Relaxed crystal structures

La3GaBr3 (Pm-3m), relaxed in PBE:
{"group": "Pm-3m", "cell": {"a": 6.148}, "sites": [["La", "3c", 0, 0.5, 0.5], ["Ga", "1b", 0.5, 0.5, 0.5], ["Br", "3d", 0.5, 0, 0]]}

La5Sn3Br (P63/mcm), relaxed in PBE:
{"group": "P6_3/mcm", "cell": {"a": 9.718, "c": 7.01}, "sites": [["La", "4d", "1/3", "2/3", 0], ["La", "6g", 0.2689, 0, 0.25], ["Sn", "6g", 0.6137, 0, 0.25], ["Br", "2b", 0, 0, 0]]}

La5Pb3Br (P63/mcm), relaxed in PBE:
{"group": "P6_3/mcm", "cell": {"a": 9.811, "c": 7.06}, "sites": [["La", "4d", "1/3", "2/3", 0], ["La", "6g", 0.267, 0, 0.25], ["Pb", "6g", 0.6138, 0, 0.25], ["Br", "2b", 0, 0, 0]]}

La2Al2Br (R-3m), relaxed in PBE:
{"group": "R-3m", "cell": {"a": 4.377, "c": 25.087}, "sites": [["La", "6c", 0, 0, 0.4156], ["Al", "6c", 0, 0, 0.172], ["Br", "3a", 0, 0, 0]]}

La2Cu2Br (R-3m), relaxed in PBE:
{"group": "R-3m", "cell": {"a": 4.267, "c": 25.057}, "sites": [["La", "6c", 0, 0, 0.4266], ["Cu", "6c", 0, 0, 0.1672], ["Br", "3a", 0, 0, 0]]}

La2Ga2Br (R-3m), relaxed in PBE:
{"group": "R-3m", "cell": {"a": 4.288, "c": 25.14}, "sites": [["La", "6c", 0, 0, 0.4161], ["Ga", "6c", 0, 0, 0.1748], ["Br", "3a", 0, 0, 0]]}

La5Tl3Br (P63/mcm), relaxed in PBE:
{"group": "P6_3/mcm", "cell": {"a": 9.782, "c": 7.039}, "sites": [["La", "4d", "1/3", "2/3", 0], ["La", "6g", 0.2659, 0, 0.25], ["Tl", "6g", 0.6108, 0, 0.25], ["Br", "2b", 0, 0, 0]]}

La2PbBr (R-3m), relaxed in PBE:
{"group": "R-3m", "cell": {"a": 4.69, "c": 21.111}, "sites": [["La", "6c", 0, 0, 0.2498], ["Pb", "3b", 0, 0, 0.5], ["Br", "3a", 0, 0, 0]]}

La4Pb2Br (I-42d), relaxed in PBE:
{"group": "I-42d", "cell": {"a": 9.604, "c": 10.106}, "sites": [["La", "16e", 0.0784, 0.3076, 0.9407], ["Pb", "8d", 0.3803, 0.25, 0.125], ["Br", "4a", 0, 0, 0]]}
